Relaxed structures from a DFT study of the fcc Rh(111) / CsCl-type RhAl(110) junction

They can include metastable forms and reference structures, such as a clean host or a free molecule. Learned potentials proposed many of the starting structures, and made any amorphous part.

The stack (25 Al and 75 Rh atoms), relaxed in r2SCAN under constraints:
100
Lattice="5.2669 0 0 -1.5317 11.8984 0 0 0 33" pbc="T T F"
Rh 0.017 1.698 6.5
Rh 2.65 1.698 6.5
Rh 1.29 4.078 6.5
Rh 3.924 4.078 6.5
Rh -0.069 6.457 6.5
Rh 2.564 6.457 6.5
Rh 1.204 8.837 6.5
Rh 3.838 8.837 6.5
Rh -0.155 11.217 6.5
Rh 2.478 11.217 6.5
Rh 1.339 0.882 8.693
Rh 3.972 0.882 8.693
Rh -0.021 3.262 8.693
Rh 2.612 3.262 8.693
Rh 1.253 5.642 8.693
Rh 3.886 5.642 8.693
Rh -0.107 8.021 8.693
Rh 2.526 8.021 8.693
Rh 1.167 10.401 8.693
Rh 3.8 10.401 8.693
Rh 2.669 0.055 10.85
Rh 1.305 2.441 10.843
Rh 3.936 2.445 10.843
Rh 0.039 0.052 10.858
Rh -0.071 4.835 10.862
Rh 2.562 4.831 10.853
Rh 1.205 7.211 10.884
Rh 3.834 7.207 10.87
Rh -0.147 9.577 10.87
Rh 2.493 9.577 10.882
Rh -0.005 1.614 13.01
Rh 2.636 1.626 13.029
Rh 1.248 4.005 13.02
Rh 3.886 4.006 13.033
Rh -0.109 6.383 13.081
Rh 2.523 6.399 13.078
Rh 1.181 8.763 13.104
Rh 3.813 8.772 13.105
Rh -0.169 11.145 13.072
Rh 2.462 11.138 13.052
Rh 1.341 0.884 15.221
Rh 3.976 0.857 15.211
Rh -0.062 3.191 15.194
Rh 2.586 3.217 15.191
Rh 3.84 5.547 15.236
Rh -0.15 7.933 15.239
Rh 1.171 10.386 15.233
Rh 1.2 5.539 15.289
Rh 2.474 7.966 15.429
Rh 3.788 10.406 15.35
Al 3.144 2.002 17.373
Al -0.31 4.429 17.382
Al 1.443 6.781 17.445
Al -0.166 11.502 17.381
Rh 0.521 2.01 17.538
Rh 2.315 4.429 17.543
Al 3.315 9.158 17.468
Rh 4.071 6.814 17.57
Rh 0.678 9.136 17.569
Rh 2.47 11.495 17.561
Al 1.419 3.205 19.549
Rh 2.25 0.821 19.592
Al 4.883 0.829 19.56
Rh 4.051 3.208 19.586
Rh 0.577 5.589 19.613
Al 3.214 5.582 19.585
Al -0.25 7.965 19.605
Rh 2.381 7.967 19.648
Rh -1.073 10.343 19.626
Al 1.553 10.347 19.598
Rh 0.518 2.017 21.69
Al 3.151 2.017 21.677
Al -0.322 4.39 21.687
Rh 2.313 4.392 21.695
Al 1.479 6.771 21.702
Rh 4.116 6.771 21.71
Rh 0.652 9.157 21.714
Al 3.288 9.157 21.704
Al -0.175 11.541 21.693
Rh 2.457 11.539 21.701
Rh 2.25 0.826 23.796
Al 4.884 0.826 23.796
Al 1.417 3.206 23.796
Rh 4.051 3.206 23.796
Rh 0.584 5.585 23.796
Al 3.218 5.585 23.796
Al -0.249 7.965 23.796
Rh 2.385 7.965 23.796
Rh -1.082 10.345 23.796
Al 1.551 10.345 23.796
Rh 0.517 2.016 25.902
Al 3.15 2.016 25.902
Al -0.316 4.396 25.902
Rh 2.317 4.396 25.902
Al 1.484 6.775 25.902
Rh 4.118 6.775 25.902
Rh 0.651 9.155 25.902
Al 3.285 9.155 25.902
Al -0.182 11.535 25.902
Rh 2.452 11.535 25.902

The stack (25 Al and 75 Rh atoms), relaxed in r2SCAN under constraints:
100
Lattice="5.2669 0 0 -1.5317 11.8984 0 0 0 33" pbc="T T F"
Rh 0.017 1.698 6.5
Rh 2.65 1.698 6.5
Rh 1.29 4.078 6.5
Rh 3.924 4.078 6.5
Rh -0.069 6.457 6.5
Rh 2.564 6.457 6.5
Rh 1.204 8.837 6.5
Rh 3.838 8.837 6.5
Rh -0.155 11.217 6.5
Rh 2.478 11.217 6.5
Rh 1.339 0.882 8.693
Rh 3.972 0.882 8.693
Rh -0.021 3.262 8.693
Rh 2.612 3.262 8.693
Rh 1.253 5.642 8.693
Rh 3.886 5.642 8.693
Rh -0.107 8.021 8.693
Rh 2.526 8.021 8.693
Rh 1.167 10.401 8.693
Rh 3.8 10.401 8.693
Rh 1.219 7.213 10.84
Rh 3.853 7.2 10.839
Rh -0.147 9.591 10.837
Rh 2.486 9.604 10.845
Rh 0.023 0.081 10.87
Rh 2.657 0.074 10.854
Rh 1.302 2.444 10.883
Rh 3.935 2.447 10.864
Rh -0.054 4.823 10.854
Rh 2.581 4.813 10.865
Rh -0.073 6.383 13.027
Rh 2.556 6.385 13.019
Rh 1.164 8.768 13.025
Rh 3.8 8.779 13.005
Rh -0.204 11.153 13.049
Rh -0.009 1.618 13.111
Rh 2.619 1.627 13.101
Rh 1.285 3.985 13.084
Rh 3.918 4.006 13.078
Rh 2.434 11.15 13.072
Rh 3.952 2.454 15.249
Rh -0.036 4.84 15.248
Rh 1.216 7.17 15.199
Rh 3.87 7.188 15.201
Rh -0.176 9.522 15.22
Rh 2.454 9.502 15.231
Rh 1.092 11.893 15.242
Rh 2.609 4.841 15.303
Rh -1.525 11.875 15.375
Rh 1.332 2.413 15.453
Al 4.108 5.952 17.387
Al 0.655 8.378 17.376
Al 2.432 10.777 17.388
Al 0.483 1.223 17.48
Al 2.356 3.6 17.455
Rh 1.484 5.95 17.547
Rh 3.278 8.369 17.54
Rh 3.122 1.246 17.572
Rh -0.271 3.566 17.575
Rh -0.201 10.784 17.566
Al 2.247 0.033 19.603
Rh 4.873 0.036 19.632
Al 4.05 2.415 19.611
Al 0.584 4.798 19.591
Rh 3.222 4.792 19.618
Rh -0.252 7.172 19.59
Al 2.38 7.175 19.553
Al -1.085 9.55 19.565
Rh 1.549 9.558 19.596
Rh 1.42 2.413 19.654
Al 0.512 1.222 21.71
Rh 3.148 1.222 21.719
Rh -0.316 3.609 21.715
Al 2.32 3.609 21.708
Rh 1.487 5.988 21.701
Al 4.121 5.991 21.692
Al 0.648 8.363 21.682
Rh 3.281 8.363 21.695
Rh -0.189 10.739 21.706
Al 2.443 10.736 21.699
Al 2.248 0.035 23.801
Rh 4.881 0.035 23.801
Rh 1.415 2.414 23.801
Al 4.048 2.414 23.801
Al 0.582 4.794 23.801
Rh 3.215 4.794 23.801
Rh -0.251 7.174 23.801
Al 2.382 7.174 23.801
Al -1.084 9.554 23.801
Rh 1.549 9.554 23.801
Al 0.515 1.225 25.908
Rh 3.148 1.225 25.908
Rh -0.318 3.604 25.908
Al 2.315 3.604 25.908
Rh 1.482 5.984 25.908
Al 4.116 5.984 25.908
Al 0.649 8.364 25.908
Rh 3.283 8.364 25.908
Rh -0.184 10.743 25.908
Al 2.449 10.743 25.908

One of the parted halves (50 Rh atoms), relaxed in r2SCAN with the first 20 atoms held:
50
Lattice="5.2669 0 0 -1.5317 11.8984 0 0 0 33" pbc="T T F"
Rh 0.017 1.698 6.5
Rh 2.65 1.698 6.5
Rh 1.29 4.078 6.5
Rh 3.924 4.078 6.5
Rh -0.069 6.457 6.5
Rh 2.564 6.457 6.5
Rh 1.204 8.837 6.5
Rh 3.838 8.837 6.5
Rh -0.155 11.217 6.5
Rh 2.478 11.217 6.5
Rh 1.339 0.882 8.693
Rh 3.972 0.882 8.693
Rh -0.021 3.262 8.693
Rh 2.612 3.262 8.693
Rh 1.253 5.642 8.693
Rh 3.886 5.642 8.693
Rh -0.107 8.021 8.693
Rh 2.526 8.021 8.693
Rh 1.167 10.401 8.693
Rh 3.8 10.401 8.693
Rh 0.026 0.066 10.875
Rh 2.66 0.066 10.875
Rh 1.3 2.445 10.875
Rh 3.934 2.446 10.875
Rh -0.059 4.825 10.875
Rh 2.574 4.825 10.875
Rh 1.215 7.205 10.875
Rh 3.848 7.205 10.875
Rh -0.145 9.585 10.875
Rh 2.488 9.585 10.875
Rh -0.011 1.63 13.064
Rh 2.623 1.63 13.062
Rh 1.263 4.009 13.062
Rh 3.896 4.01 13.062
Rh -0.096 6.39 13.062
Rh 2.537 6.39 13.063
Rh 1.177 8.769 13.062
Rh 3.81 8.77 13.063
Rh -0.183 11.15 13.062
Rh 2.45 11.149 13.063
Rh 1.311 0.815 15.213
Rh 3.944 0.815 15.213
Rh -0.049 3.196 15.212
Rh 2.585 3.194 15.212
Rh 1.224 5.576 15.213
Rh 3.858 5.573 15.212
Rh -0.135 7.955 15.212
Rh 2.498 7.953 15.212
Rh 1.138 10.335 15.212
Rh 3.771 10.334 15.212

One of the parted halves (25 Al and 25 Rh atoms), relaxed in r2SCAN with the first 20 atoms held:
50
Lattice="5.2669 0 0 -1.5317 11.8984 0 0 0 33" pbc="T T F"
Rh 2.25 0.826 23.796
Al 4.884 0.826 23.796
Al 1.417 3.206 23.796
Rh 4.051 3.206 23.796
Rh 0.584 5.585 23.796
Al 3.218 5.585 23.796
Al -0.249 7.965 23.796
Rh 2.385 7.965 23.796
Rh -1.082 10.345 23.796
Al 1.551 10.345 23.796
Rh 0.517 2.016 25.902
Al 3.15 2.016 25.902
Al -0.316 4.396 25.902
Rh 2.317 4.396 25.902
Al 1.484 6.775 25.902
Rh 4.118 6.775 25.902
Rh 0.651 9.155 25.902
Al 3.285 9.155 25.902
Al -0.182 11.535 25.902
Rh 2.452 11.535 25.902
Al 3.149 2.017 17.408
Al -0.318 4.397 17.408
Al 1.482 6.776 17.408
Al 3.283 9.156 17.408
Al -0.184 11.536 17.408
Rh 0.515 2.017 17.577
Rh 2.315 4.397 17.577
Rh 4.116 6.776 17.577
Rh 0.649 9.156 17.577
Rh 2.45 11.536 17.577
Rh 2.249 0.827 19.63
Al 4.882 0.827 19.565
Al 1.415 3.207 19.565
Rh 4.049 3.207 19.63
Rh 0.582 5.586 19.63
Al 3.216 5.586 19.565
Al -0.251 7.966 19.565
Rh 2.383 7.966 19.63
Rh -1.083 10.346 19.63
Al 1.55 10.346 19.565
Rh 0.516 2.016 21.702
Al 3.15 2.016 21.694
Al -0.317 4.396 21.694
Rh 2.316 4.396 21.702
Al 1.484 6.776 21.694
Rh 4.117 6.776 21.702
Rh 0.651 9.155 21.702
Al 3.284 9.155 21.694
Al -0.182 11.535 21.694
Rh 2.451 11.535 21.702
